Relaxed structures: amorphous Co73Ta20Zr7

A learned potential made each cell by melting and quenching, and DFT then relaxed it at 0 K.

A cell of the glass, with its volume free (Co72Ta20Zr7), relaxed in r2SCAN:
99
Lattice="10.8674 0 0 0 10.8674 0 0 0 10.8674" pbc="T T T"
Ta 0.254 10.164 0.317
Co 8.69 1.167 0.355
Co 3.249 2.486 0.366
Co 3.671 7.256 0.374
Co 6.582 0.002 0.546
Co 6.21 2.486 0.566
Co 0.627 1.782 0.75
Co 6.997 8.7 0.856
Ta 10.72 5.601 0.989
Co 5.824 6.846 1.006
Co 2.644 0.197 1.081
Co 8.351 6.561 1.296
Co 4.577 9.448 1.253
Ta 8.35 3.468 1.459
Co 1.768 3.963 1.492
Ta 4.451 4.569 1.486
Co 2.296 8.781 1.605
Co 2.176 6.373 1.902
Co 0.007 7.984 1.935
Ta 4.754 1.204 2.013
Ta 8.842 9.573 2.125
Co 9.863 1.063 2.358
Co 10.617 3.34 2.43
Co 6.661 5.155 2.462
Co 7.375 1.06 2.614
Co 0.83 10.392 2.688
Ta 4.311 7.435 2.988
Zr 1.949 1.854 3.175
Co 7.133 7.259 3.187
Co 8.897 5.047 3.336
Ta 6.165 9.699 3.301
Co 3.349 10.166 3.296
Co 6.337 3.068 3.399
Co 0.388 5.684 3.383
Co 4.049 3.115 3.709
Co 9.521 7.274 3.654
Co 8.774 2.518 3.914
Ta 2.692 5.159 4.06
Zr 1.515 8.005 4.139
Co 5.234 5.281 4.323
Co 10.267 9.579 4.267
Co 5.113 0.84 4.47
Co 10.649 1.094 4.556
Co 8.447 0.043 4.756
Co 8.098 8.597 4.862
Zr 0.024 3.758 4.988
Co 5.872 7.485 5.146
Co 1.655 10.61 5.063
Co 7.02 1.71 5.308
Ta 7.565 4.352 5.409
Co 9.662 5.854 5.544
Ta 4.043 9.311 5.522
Co 3.189 1.407 5.55
Co 3.473 6.824 5.739
Co 5.047 3.108 5.813
Co 10.279 8.034 6.024
Co 2.53 3.685 6.061
Co 6.427 9.818 6.074
Co 9.285 2.022 6.268
Co 7.701 6.809 6.505
Co 10.585 10.5 6.539
Co 0.957 1.912 6.608
Ta 1.072 6.127 6.698
Co 1.889 8.556 6.66
Ta 5.116 5.376 6.891
Ta 5.253 0.908 7.192
Co 7.868 0.604 7.326
Ta 8.518 9.128 7.43
Co 7.195 2.901 7.498
Co 5.758 7.715 7.615
Ta 2.282 10.842 7.636
Zr 9.731 4.106 7.838
Co 3.271 2.23 7.915
Co 2.885 4.896 8.025
Co 9.489 6.711 8.028
Co 4.286 9.526 7.989
Co 7.187 5.175 8.303
Ta 3.1 7.301 8.564
Zr 0.322 8.677 8.62
Zr 10.084 1.068 8.846
Co 6.509 9.914 8.759
Co 0.615 5.793 9.244
Zr 5.018 3.426 9.322
Co 7.021 1.233 9.404
Ta 1.556 3.256 9.392
Co 5.046 6.05 9.552
Ta 7.399 7.369 9.59
Co 8.023 3.247 9.745
Co 1.851 0.856 9.798
Ta 4.42 0.399 9.974
Co 8.994 5.412 10.035
Co 5.139 8.544 10.017
Co 8.599 9.897 10.033
Co 2.745 9.346 10.135
Co 2.695 5.263 10.527
Co 10.266 3.436 10.565
Co 9.708 7.826 10.617
Co 1.332 7.487 10.745
Co 6.772 4.972 10.841

A cell of the glass, with its volume free (Co74Ta20Zr7), relaxed in r2SCAN:
101
Lattice="10.9301 0 0 0 10.9301 0 0 0 10.9301" pbc="T T T"
Zr 8.902 5.934 0.006
Co 10.084 10.086 0.144
Co 8.273 3.594 0.318
Ta 7.967 8.727 0.39
Co 1.754 3.677 0.47
Ta 1.549 0.763 0.722
Co 5.389 8.752 0.895
Ta 4.845 0.249 0.998
Co 10.774 7.785 0.994
Co 5.176 2.883 1.224
Co 10.369 2.533 1.262
Co 10.863 5.216 1.535
Ta 2.746 8.611 1.492
Co 2.121 6.115 1.605
Co 4.594 6.692 1.734
Ta 6.58 4.897 1.85
Ta 7.409 1.937 1.906
Co 9.485 0.401 1.979
Co 0.578 9.789 2.088
Co 3.157 2.204 2.189
Co 3.643 4.541 2.232
Co 7.034 10.128 2.298
Co 6.946 7.455 2.352
Co 9.264 8.937 2.521
Co 8.995 4.208 2.647
Co 9.167 6.623 2.657
Co 3.054 10.788 2.706
Ta 1.079 3.509 2.861
Co 0.802 1.073 3.208
Co 0.607 7.298 3.155
Co 5.369 0.814 3.429
Ta 4.996 8.963 3.41
Co 5.208 3.093 3.566
Co 3.062 7.141 3.686
Co 9.696 2.229 3.797
Ta 5.173 5.762 4.139
Co 10.124 10.275 4.146
Co 7.718 8.555 4.328
Ta 1.858 9.516 4.32
Ta 7.927 0.496 4.373
Co 3.19 3.949 4.389
Co 1.638 5.463 4.407
Co 7.693 5.998 4.384
Ta 7.332 3.491 4.643
Ta 2.888 1.594 4.751
Co 9.94 7.871 4.808
Zr 10.158 5.072 5.024
Co 4.128 10.583 5.121
Co 0.803 2.997 5.308
Co 6.35 10.057 5.497
Co 0.386 0.665 5.564
Co 1.346 7.356 5.578
Co 5.924 7.693 5.737
Co 3.703 8.306 5.709
Co 5.792 1.454 5.758
Co 4.848 3.665 5.872
Co 3.554 6 6.144
Co 0.232 9.38 6.183
Co 8.881 9.928 6.328
Co 6.237 5.394 6.487
Zr 9.391 2.053 6.625
Ta 8.216 7.065 6.647
Co 2.491 3.921 6.683
Co 2.31 10.685 6.699
Co 8.432 4.598 6.755
Co 1.107 5.726 7.2
Co 6.712 3.115 7.343
Co 1.369 1.833 7.375
Co 10.562 7.58 7.416
Co 7.021 9.045 7.456
Ta 4.674 9.946 7.523
Zr 4.026 1.956 7.766
Co 10.925 3.788 7.803
Ta 7.094 0.661 7.964
Zr 2.254 8.297 7.992
Co 4.799 4.388 8.158
Ta 5.279 7.049 8.222
Co 9.665 5.663 8.439
Zr 0.037 10.56 8.417
Co 3.074 5.874 8.479
Co 8.589 3.449 8.832
Co 2.155 3.788 9.025
Co 6.917 5.219 9.018
Co 8.56 9.867 9.048
Co 7.903 7.52 9.078
Co 2.548 0.223 9.18
Co 5.14 0.492 9.481
Co 0.814 2.006 9.642
Co 10.183 8.068 9.612
Co 6.11 9.192 9.606
Ta 6.284 2.721 9.992
Zr 1.102 6.17 10.078
Co 3.734 9.481 10.078
Ta 9.232 1.464 10.154
Co 10.559 3.928 10.188
Co 3.75 7.27 10.43
Co 3.466 2.144 10.521
Co 1.309 9.241 10.492
Ta 4.104 4.785 10.658
Co 7.25 0.165 10.829
Co 6.178 6.706 10.775

A cell of the glass, with its volume free (Co72Ta20Zr7), relaxed in r2SCAN:
99
Lattice="10.8685 0 0 0 10.8685 0 0 0 10.8685" pbc="T T T"
Co 3.599 0.492 0.068
Zr 1.307 2.538 0.143
Co 7.575 4.063 0.071
Co 8.753 6.683 0.126
Co 6.428 10.324 0.228
Co 10.177 0.637 0.257
Co 4.001 8.991 0.306
Ta 8.645 9.226 0.339
Zr 1.324 9.963 0.546
Co 3.968 2.705 0.702
Co 10.172 4.941 0.677
Co 6.642 6.396 0.83
Co 1.404 5.748 1.045
Ta 4.043 6.445 1.166
Co 9.435 2.698 1.315
Co 8.027 0.604 1.75
Co 5.629 4.372 1.692
Co 7.151 2.703 1.942
Co 2.93 4.161 1.932
Ta 5.303 0.677 1.988
Ta 10.751 7.613 2.019
Ta 5.979 8.628 2.016
Co 2.351 7.981 2.126
Co 0.059 1.107 2.429
Co 2.51 1.452 2.413
Co 9.84 9.929 2.403
Ta 8.372 4.994 2.466
Co 3.423 10.032 2.483
Co 8.228 7.727 2.609
Ta 0.437 3.753 2.829
Co 4.66 2.807 3.124
Co 6.172 6.321 3.157
Co 2.071 5.797 3.37
Co 4.353 5.024 3.66
Co 10.347 5.942 3.721
Co 6.528 1.596 3.896
Ta 9.003 2.096 3.879
Zr 1.224 9.859 3.895
Ta 7.789 10.16 3.985
Co 5.262 10.039 4.095
Co 2.7 3.418 4.184
Co 6.73 4.077 4.175
Zr 3.848 7.714 4.325
Co 9.779 8.346 4.369
Co 0.959 1.828 4.499
Co 1.185 7.382 4.718
Ta 3.52 0.858 4.751
Co 8.113 6.463 4.785
Co 6.466 8.074 4.792
Co 10.044 0.036 4.947
Co 9.247 4.266 4.997
Co 5.665 5.905 5.471
Ta 0.87 4.646 5.633
Co 5.944 0.828 5.823
Co 3.317 5.322 5.76
Co 7.608 2.486 5.942
Ta 4.948 3.204 5.971
Co 10.058 6.551 6.133
Co 2.748 9.333 6.134
Co 10.363 2.329 6.241
Co 8.336 8.835 6.153
Co 2.468 2.689 6.365
Co 10.849 8.946 6.45
Ta 1.193 0.404 6.775
Ta 7.582 4.911 6.786
Ta 5.626 9.587 6.842
Ta 8.718 0.303 6.962
Co 4.371 7.359 7.033
Ta 1.864 7.152 7.053
Co 3.8 0.542 7.189
Co 6.773 7.291 7.199
Co 10.057 4.431 7.427
Co 5.149 5.125 7.696
Co 2.864 4.799 7.933
Co 6.343 1.337 7.966
Co 8.602 2.696 7.968
Co 1.141 3.133 8.235
Zr 9.07 7.637 8.422
Co 0.924 8.894 8.623
Co 10.506 1.419 8.659
Ta 3.291 9.357 8.694
Co 7.487 9.827 8.692
Co 6.589 3.496 8.759
Zr 3.813 2.387 8.858
Co 1.695 0.521 9.217
Co 8.74 4.957 9.22
Co 9.955 10.111 9.151
Zr 0.533 5.523 9.272
Co 6.733 5.928 9.301
Co 4.039 6.702 9.285
Co 5.17 10.745 9.281
Ta 6.018 8.209 9.751
Ta 8.093 1.158 9.923
Co 9.889 3.163 9.935
Co 5.132 4.619 10.325
Co 2.825 4.666 10.266
Co 2.187 7.477 10.388
Co 10.755 7.765 10.404
Co 5.937 2.104 10.681

A cell of the glass, with its volume free (Co74Ta20Zr7), relaxed in r2SCAN:
101
Lattice="10.9301 0 0 0 10.9301 0 0 0 10.9301" pbc="T T T"
Co 5.321 7.893 0.118
Co 7.941 0.268 0.389
Ta 7.04 5.99 0.383
Ta 1.444 10.42 0.537
Zr 7.201 2.902 0.638
Co 7.737 8.511 0.786
Co 3.622 0.79 0.901
Ta 10.115 1.656 0.914
Co 2.635 5.419 1.01
Co 1.074 3.641 1.08
Ta 9.56 4.51 1.11
Co 0.708 8.079 1.321
Ta 9.781 9.725 1.681
Co 5.046 4.682 1.806
Co 3.265 2.872 1.856
Co 3.187 9.192 1.894
Co 4.246 6.889 1.984
Zr 5.806 9.825 2.013
Co 5.652 1.414 2.057
Co 0.448 5.855 2.055
Co 8.842 6.81 2.115
Co 1.42 1.336 2.328
Co 6.398 7.197 2.498
Co 7.923 0.466 2.723
Co 7.245 4.813 2.69
Co 8.612 2.801 3.01
Co 2.128 7.333 2.975
Co 1.088 9.887 3.237
Co 8.134 8.754 3.285
Co 10.246 1.031 3.39
Ta 0.364 3.362 3.44
Ta 2.915 4.892 3.416
Co 10.489 7.748 3.432
Ta 3.476 0.376 3.455
Co 9.496 5.125 3.697
Ta 5.337 3.049 3.841
Co 5.253 5.728 4.187
Ta 4.237 8.308 4.207
Co 2.709 2.583 4.326
Co 5.715 0.461 4.492
Co 0.691 5.862 4.474
Ta 7.559 6.581 4.613
Ta 9.741 10.041 4.69
Co 7.87 1.413 4.894
Co 7.619 3.89 4.885
Co 1.238 8.267 4.985
Co 9.739 2.706 5.261
Co 3.013 6.405 5.306
Ta 6.911 9.327 5.281
Co 2.538 10.109 5.467
Co 4.129 4.199 5.725
Co 9.695 7.72 5.693
Zr 0.89 1.04 5.763
Co 6.022 2.505 6.17
Ta 1.708 3.963 6.184
Zr 9.631 5.095 6.308
Co 5.321 7.32 6.333
Ta 3.846 1.518 6.387
Co 4.612 9.854 6.449
Co 0.944 6.594 6.616
Co 6.728 0.394 6.821
Co 9.265 0.64 6.753
Co 2.868 8.213 6.759
Ta 6.427 4.923 6.872
Co 7.81 7.111 7.089
Co 8.078 2.72 7.237
Ta 0.243 9.199 7.178
Co 8.688 9.42 7.441
Co 10.433 2.856 7.587
Co 6.448 8.939 7.799
Zr 3.558 5.879 7.867
Co 4.225 3.389 8.031
Co 1.78 2.284 8.146
Co 0.654 5.014 8.298
Co 10.035 7.241 8.322
Zr 2.49 10.361 8.504
Co 5.161 10.85 8.482
Co 6.146 2.167 8.646
Co 1.576 7.457 8.627
Co 4.321 8.33 8.729
Co 6.033 6.653 8.775
Co 7.745 0.338 8.912
Ta 10.679 0.661 8.994
Zr 8.781 5.005 9.139
Co 6.16 4.372 9.325
Co 7.917 7.737 9.399
Co 3.715 1.535 9.46
Co 8.767 2.299 9.543
Co 10.864 3.322 9.87
Ta 2.435 4.025 9.895
Co 9.129 9.628 9.898
Co 0.298 8.823 9.958
Co 6.479 9.603 10.037
Co 4.519 5.705 10.448
Co 0.559 5.942 10.475
Co 5.718 0.849 10.613
Co 1.638 1.732 10.63
Co 4.103 9.952 10.559
Ta 2.72 7.669 10.758
Co 4.683 3.207 10.873
Co 9.647 7.218 10.919
